Relaxed crystal structures

HoRh (Pm-3m), relaxed in PBE:
{"group": "Pm-3m", "cell": {"a": 3.409}, "sites": [["Ho", "1a", 0, 0, 0], ["Rh", "1b", 0.5, 0.5, 0.5]]}

HoB2 (P6/mmm), relaxed in PBE:
{"group": "P6/mmm", "cell": {"a": 3.281, "c": 3.833}, "sites": [["Ho", "1a", 0, 0, 0], ["B", "2d", "1/3", "2/3", 0.5]]}

HoRuB2 (Pnma), relaxed in PBE:
{"group": "Pnma", "cell": {"a": 5.887, "b": 5.301, "c": 6.343}, "sites": [["Ho", "4c", 0.0109, 0.25, 0.6637], ["Ru", "4c", 0.1822, 0.25, 0.182], ["B", "8d", 0.369, 0.0843, 0.4619]]}

HoOsB2 (Pnma), relaxed in PBE:
{"group": "Pnma", "cell": {"a": 5.879, "b": 5.303, "c": 6.363}, "sites": [["Ho", "4c", 0.01, 0.25, 0.6651], ["Os", "4c", 0.177, 0.25, 0.1806], ["B", "8d", 0.3626, 0.0822, 0.461]]}

HoReB2 (Pnma), relaxed in PBE:
{"group": "Pnma", "cell": {"a": 5.904, "b": 5.288, "c": 6.446}, "sites": [["Ho", "4c", 0.0158, 0.25, 0.6626], ["Re", "4c", 0.1812, 0.25, 0.1866], ["B", "8d", 0.367, 0.0762, 0.4657]]}

HoIrB2 (Pnma), relaxed in PBE:
{"group": "Pnma", "cell": {"a": 5.94, "b": 5.335, "c": 6.311}, "sites": [["Ho", "4c", 0.0122, 0.25, 0.6634], ["Ir", "4c", 0.1881, 0.25, 0.1782], ["B", "8d", 0.3702, 0.09, 0.4655]]}

Ho2ReOsB4 (Pmn21), relaxed in PBE:
{"group": "Pmn2_1", "cell": {"a": 5.29, "b": 5.89, "c": 6.416}, "sites": [["Ho", "2a", 0, 0.7627, 0.664], ["Ho", "2a", 0, 0.2652, 0.8365], ["Re", "2a", 0, 0.926, 0.1847], ["Os", "2a", 0, 0.4316, 0.3156], ["B", "4b", 0.1707, 0.1153, 0.4644], ["B", "4b", 0.1697, 0.6156, 0.0363]]}

Ho3Ru7B2 (R-3m), relaxed in PBE:
{"group": "R-3m", "cell": {"a": 5.405, "c": 22.076}, "sites": [["Ho", "3a", 0, 0, 0], ["Ho", "6c", 0, 0, 0.1415], ["Ru", "3b", 0, 0, 0.5], ["Ru", "18h", 0.503, 0.497, 0.0698], ["B", "6c", 0, 0, 0.336]]}

Ho2ReIrB4 (Pmn21), relaxed in PBE:
{"group": "Pmn2_1", "cell": {"a": 5.297, "b": 5.901, "c": 6.416}, "sites": [["Ho", "2a", 0, 0.7595, 0.664], ["Ho", "2a", 0, 0.2636, 0.8335], ["Re", "2a", 0, 0.928, 0.1796], ["Ir", "2a", 0, 0.4334, 0.314], ["B", "4b", 0.1701, 0.1107, 0.4623], ["B", "4b", 0.1638, 0.6165, 0.0328]]}

HoOsBeB (P212121), relaxed in PBE:
{"group": "P2_12_12_1", "cell": {"a": 6.074, "b": 5.448, "c": 6.409}, "sites": [["Ho", "4a", 0.0021, 0.2433, 0.9014], ["Os", "4a", 0.1749, 0.2342, 0.4374], ["B", "4a", 0.3575, 0.0681, 0.6972], ["Be", "4a", 0.3635, 0.4361, 0.708]]}
